Relaxed structures: Fm-3m BaO(100) on F-43m LiAlSi(100)

5 cells of BaO(100) on 4 of LiAlSi(100), with [031] along [01-1]; the film is strained by −4.2% and −4.2% in the plane and +3.3% along its normal. The learned potential PET-MAD placed the film on the substrate, for up to three pairs of terminations. DFT then relaxed up to 6 Å on each side of the interface, with the rest of the substrate held and the rest of the film rigid, and the same atoms of each slab alone.

The interface (32 Al, 35 Ba, 32 Li, 35 O and 32 Si atoms), relaxed in r2SCAN+rVV10:
166
Lattice="0 8.3562 0 -8.3562 0 0 0 0 56" pbc="T T F"
Li -6.251 0.155 7.121
Li -2.073 4.333 7.121
Al -2.091 0.979 7.325
Al -6.269 5.157 7.325
Si -8.33 2.069 7.757
Si -4.199 2.072 7.761
Si -4.152 6.247 7.757
Si -0.021 6.25 7.761
Li -6.264 2.113 9.224
Li -2.086 6.292 9.224
Al -8.353 0.024 9.311
Al -4.18 0.019 9.309
Al -4.175 4.202 9.311
Al -0.002 4.197 9.309
Li -2.09 2.194 9.515
Li -6.268 6.372 9.515
Si -6.268 4.144 10.832
Si -2.089 8.322 10.832
Si -6.267 0.044 10.85
Si -2.089 4.223 10.85
Li -4.178 0 12.293
Li 0 0 12.293
Al -6.267 2.089 12.293
Al -2.089 2.089 12.293
Li -4.178 4.178 12.293
Li 0 4.178 12.293
Al -6.267 6.267 12.293
Al -2.089 6.267 12.293
Si -4.178 2.089 13.771
Si 0 2.089 13.771
Si -4.178 6.267 13.771
Si 0 6.267 13.771
Al -4.178 0 15.248
Al 0 0 15.248
Li -6.267 2.089 15.248
Li -2.089 2.089 15.248
Al -4.178 4.178 15.248
Al 0 4.178 15.248
Li -6.267 6.267 15.248
Li -2.089 6.267 15.248
Si -6.267 0 16.725
Si -2.089 0 16.725
Si -6.267 4.178 16.725
Si -2.089 4.178 16.725
Li -4.178 0 18.202
Li 0 0 18.202
Al -6.267 2.089 18.202
Al -2.089 2.089 18.202
Li -4.178 4.178 18.202
Li 0 4.178 18.202
Al -6.267 6.267 18.202
Al -2.089 6.267 18.202
Si -4.178 2.089 19.679
Si 0 2.089 19.679
Si -4.178 6.267 19.679
Si 0 6.267 19.679
Al -4.178 0 21.157
Al 0 0 21.157
Li -6.267 2.089 21.157
Li -2.089 2.089 21.157
Al -4.178 4.178 21.157
Al 0 4.178 21.157
Li -6.267 6.267 21.157
Li -2.089 6.267 21.157
Si -6.267 0 22.634
Si -2.089 0 22.634
Si -6.267 4.178 22.634
Si -2.089 4.178 22.634
Li -4.178 0 24.111
Li 0 0 24.111
Al -6.267 2.089 24.111
Al -2.089 2.089 24.111
Li -4.178 4.178 24.111
Li 0 4.178 24.111
Al -6.267 6.267 24.111
Al -2.089 6.267 24.111
Si -4.202 2.12 25.53
Si -4.194 6.297 25.544
Si -0.002 2.026 25.64
Si -8.303 6.257 25.655
Al -4.055 0.058 26.975
Al -8.342 4.105 27.037
Al -4.377 4.228 26.962
Li -2.076 6.191 27.037
Li -2.177 2.177 27.082
Li -6.252 1.99 27.19
Al -8.282 8.314 27.208
Li -6.143 6.475 27.319
Si -2.05 0.022 28.468
Si -6.383 4.265 28.547
Si -2.576 4.188 28.721
Si -5.574 0.114 28.95
Al -4.721 2.754 29.54
Al -3.336 6.567 29.485
Li -0.179 4.631 29.829
Li -1.847 1.942 29.986
Ba -0.524 7.471 31.16
O -4.739 2.962 31.34
O -3.203 6.501 31.284
Ba -7.32 2.236 31.596
Ba -5.844 5.73 31.558
O -8.351 4.858 31.705
O -1.52 1.615 31.825
Ba -4.028 0.507 31.924
Ba -2.462 4.113 32.064
O -6.681 8.164 32.263
O -5.59 5.556 34.33
Ba -8.161 4.863 34.514
O -3.987 0.629 34.644
Ba -1.41 1.441 34.572
O -7.308 2.364 34.588
Ba -6.566 8.106 34.704
Ba -4.854 3.097 34.77
O -2.334 3.98 34.76
Ba -3.176 6.5 34.811
O -0.749 7.283 34.87
Ba -3.995 0.631 37.541
O -1.488 1.467 37.541
Ba -7.337 2.303 37.541
O -4.83 3.138 37.541
Ba -2.324 3.974 37.541
O -8.173 4.81 37.541
Ba -5.666 5.645 37.541
O -3.159 6.481 37.541
Ba -0.652 7.316 37.541
O -6.502 8.152 37.541
O -3.995 0.631 40.391
Ba -1.488 1.467 40.391
O -7.337 2.303 40.391
Ba -4.83 3.138 40.391
O -2.324 3.974 40.391
Ba -8.173 4.81 40.391
O -5.666 5.645 40.391
Ba -3.159 6.481 40.391
O -0.652 7.316 40.391
Ba -6.502 8.152 40.391
Ba -3.995 0.631 43.241
O -1.488 1.467 43.241
Ba -7.337 2.303 43.241
O -4.83 3.138 43.241
Ba -2.324 3.974 43.241
O -8.173 4.81 43.241
Ba -5.666 5.645 43.241
O -3.159 6.481 43.241
Ba -0.652 7.316 43.241
O -6.502 8.152 43.241
Ba -1.487 1.468 46.105
Ba -4.83 3.139 46.105
Ba -8.172 4.811 46.105
Ba -3.159 6.482 46.105
Ba -6.501 8.153 46.105
O -3.991 0.635 46.179
O -7.334 2.306 46.179
O -2.32 3.977 46.179
O -5.663 5.648 46.179
O -0.649 7.32 46.179
O -1.487 1.461 48.751
O -4.83 3.132 48.751
O -8.172 4.804 48.751
O -3.158 6.475 48.751
O -6.501 8.146 48.751
Ba -3.996 0.629 48.95
Ba -7.339 2.3 48.95
Ba -2.325 3.971 48.95
Ba -5.667 5.643 48.95
Ba -0.654 7.314 48.95

The strained slab of Fm-3m BaO(100) alone (35 Ba and 35 O atoms), relaxed in r2SCAN+rVV10:
70
Lattice="0 8.3562 0 -8.3562 0 0 0 0 30.24" pbc="T T F"
Ba -4.025 0.623 6.572
Ba -7.367 2.294 6.572
Ba -2.353 3.965 6.572
Ba -5.696 5.636 6.572
Ba -0.682 7.308 6.572
O -1.517 1.458 6.759
O -4.86 3.129 6.759
O -8.202 4.8 6.759
O -3.188 6.471 6.759
O -6.531 8.143 6.759
O -4.025 0.623 9.285
O -7.367 2.294 9.285
O -2.354 3.966 9.285
O -5.696 5.637 9.285
O -0.682 7.308 9.285
Ba -1.518 1.459 9.407
Ba -4.861 3.13 9.407
Ba -8.203 4.801 9.407
Ba -3.189 6.473 9.407
Ba -6.532 8.144 9.407
Ba -4.025 0.624 12.271
O -1.518 1.46 12.271
Ba -7.367 2.296 12.271
O -4.861 3.131 12.271
Ba -2.354 3.967 12.271
O -8.203 4.803 12.271
Ba -5.696 5.638 12.271
O -3.189 6.474 12.271
Ba -0.682 7.309 12.271
O -6.532 8.145 12.271
O -4.025 0.624 15.121
Ba -1.518 1.46 15.121
O -7.367 2.296 15.121
Ba -4.861 3.131 15.121
O -2.354 3.967 15.121
Ba -8.203 4.803 15.121
O -5.696 5.638 15.121
Ba -3.189 6.474 15.121
O -0.682 7.309 15.121
Ba -6.532 8.145 15.121
Ba -4.025 0.624 17.971
O -1.518 1.46 17.971
Ba -7.367 2.296 17.971
O -4.861 3.131 17.971
Ba -2.354 3.967 17.971
O -8.203 4.803 17.971
Ba -5.696 5.638 17.971
O -3.189 6.474 17.971
Ba -0.682 7.309 17.971
O -6.532 8.145 17.971
Ba -1.517 1.461 20.835
Ba -4.86 3.132 20.835
Ba -8.202 4.803 20.835
Ba -3.188 6.475 20.835
Ba -6.531 8.146 20.835
O -4.021 0.628 20.909
O -7.364 2.299 20.909
O -2.35 3.97 20.909
O -5.693 5.641 20.909
O -0.679 7.313 20.909
O -1.517 1.454 23.48
O -4.86 3.126 23.48
O -8.202 4.797 23.48
O -3.188 6.468 23.48
O -6.531 8.139 23.48
Ba -4.026 0.622 23.679
Ba -7.369 2.293 23.679
Ba -2.355 3.964 23.679
Ba -5.697 5.636 23.679
Ba -0.684 7.307 23.679

The interface (32 Al, 35 Ba, 32 Li, 35 O and 32 Si atoms), relaxed in r2SCAN+rVV10:
166
Lattice="0 8.3562 0 -8.3562 0 0 0 0 57.6" pbc="T T F"
Si -4.188 2.089 6.703
Si -0.01 6.267 6.703
Li -6.53 2.086 7.997
Li -1.831 2.086 7.979
Li -6.009 6.264 7.979
Li -2.352 6.264 7.997
Al -4.179 0.592 8.541
Al -4.179 3.585 8.536
Al -0.001 4.77 8.541
Al -0.001 7.763 8.536
Si -6.269 -0.001 9.823
Si -2.09 0 9.822
Si -6.268 4.178 9.822
Si -2.091 4.177 9.823
Li -0.001 0.028 11.33
Al -6.266 2.087 11.267
Al -2.091 2.089 11.267
Li -4.179 4.206 11.33
Li -0.001 4.151 11.332
Al -6.269 6.267 11.267
Al -2.088 6.265 11.267
Li -4.179 8.329 11.332
Si -4.178 2.089 12.773
Si 0 2.089 12.773
Si -4.178 6.267 12.773
Si 0 6.267 12.773
Al -4.178 0 14.251
Al 0 0 14.251
Li -6.267 2.089 14.251
Li -2.089 2.089 14.251
Al -4.178 4.178 14.251
Al 0 4.178 14.251
Li -6.267 6.267 14.251
Li -2.089 6.267 14.251
Si -6.267 0 15.728
Si -2.089 0 15.728
Si -6.267 4.178 15.728
Si -2.089 4.178 15.728
Li -4.178 0 17.205
Li 0 0 17.205
Al -6.267 2.089 17.205
Al -2.089 2.089 17.205
Li -4.178 4.178 17.205
Li 0 4.178 17.205
Al -6.267 6.267 17.205
Al -2.089 6.267 17.205
Si -4.178 2.089 18.682
Si 0 2.089 18.682
Si -4.178 6.267 18.682
Si 0 6.267 18.682
Al -4.178 0 20.159
Al 0 0 20.159
Li -6.267 2.089 20.159
Li -2.089 2.089 20.159
Al -4.178 4.178 20.159
Al 0 4.178 20.159
Li -6.267 6.267 20.159
Li -2.089 6.267 20.159
Si -6.267 0 21.636
Si -2.089 0 21.636
Si -6.267 4.178 21.636
Si -2.089 4.178 21.636
Li -4.178 0 23.114
Li 0 0 23.114
Al -6.267 2.089 23.114
Al -2.089 2.089 23.114
Li -4.178 4.178 23.114
Li 0 4.178 23.114
Al -6.267 6.267 23.114
Al -2.089 6.267 23.114
Si -4.178 2.089 24.591
Si 0 2.089 24.591
Si -4.178 6.267 24.591
Si 0 6.267 24.591
Li -6.249 2.105 26.027
Li -6.286 6.253 26.027
Al -0.009 0.007 26.085
Li -2.116 2.104 26.061
Al -4.173 4.179 26.113
Al -0.009 4.178 26.114
Li -2.067 6.256 26.064
Al -4.173 8.35 26.079
Si -6.264 0.002 27.523
Si -2.1 0.001 27.592
Si -6.27 4.178 27.569
Si -2.093 4.182 27.633
Al -6.757 2.079 28.825
Al -5.778 6.277 28.821
Al -1.502 2.075 28.884
Al -2.682 6.283 28.903
Li -4.215 0.291 29.338
Li -8.332 8.057 29.282
Li -4.195 3.979 29.535
Li -8.345 4.372 29.558
Si -8.239 1.929 30.66
Si -4.313 6.398 30.679
Ba -6.217 4.149 33.345
Ba -7.891 7.554 33.437
Ba -4.524 0.768 33.647
Ba -1.23 2.503 33.737
Ba -2.851 5.817 33.726
O -7.032 1.665 33.94
O -3.778 3.295 33.919
O -0.3 5.048 33.881
O -5.434 6.619 33.967
O -1.986 8.322 33.991
O -4.534 0.788 36.509
Ba -7.042 1.652 36.538
O -1.214 2.514 36.52
Ba -0.316 5.016 36.521
O -2.864 5.812 36.519
Ba -5.412 6.643 36.542
Ba -3.75 3.321 36.552
Ba -2.02 8.328 36.586
O -7.882 7.52 36.744
O -6.222 4.142 36.792
Ba -4.544 0.813 39.454
O -7.051 1.649 39.454
Ba -1.201 2.485 39.454
O -3.708 3.32 39.454
Ba -6.215 4.156 39.454
O -0.365 4.991 39.454
Ba -2.872 5.827 39.454
O -5.379 6.663 39.454
Ba -7.886 7.498 39.454
O -2.037 8.334 39.454
O -4.544 0.813 42.305
Ba -7.051 1.649 42.305
O -1.201 2.485 42.305
Ba -3.708 3.32 42.305
O -6.215 4.156 42.305
Ba -0.365 4.991 42.305
O -2.872 5.827 42.305
Ba -5.379 6.663 42.305
O -7.886 7.498 42.305
Ba -2.037 8.334 42.305
Ba -4.544 0.813 45.155
O -7.051 1.649 45.155
Ba -1.201 2.485 45.155
O -3.708 3.32 45.155
Ba -6.215 4.156 45.155
O -0.365 4.991 45.155
Ba -2.872 5.827 45.155
O -5.379 6.663 45.155
Ba -7.886 7.498 45.155
O -2.037 8.334 45.155
Ba -7.051 1.65 48.019
Ba -3.709 3.321 48.019
Ba -0.366 4.992 48.019
Ba -5.38 6.664 48.019
Ba -2.038 8.335 48.019
O -4.547 0.816 48.093
O -1.205 2.488 48.093
O -6.218 4.159 48.093
O -2.876 5.83 48.093
O -7.889 7.501 48.093
O -7.051 1.643 50.664
O -3.709 3.314 50.664
O -0.366 4.986 50.664
O -5.38 6.657 50.664
O -2.038 8.328 50.664
Ba -4.542 0.811 50.863
Ba -1.2 2.482 50.863
Ba -6.214 4.153 50.863
Ba -2.871 5.824 50.863
Ba -7.885 7.496 50.863
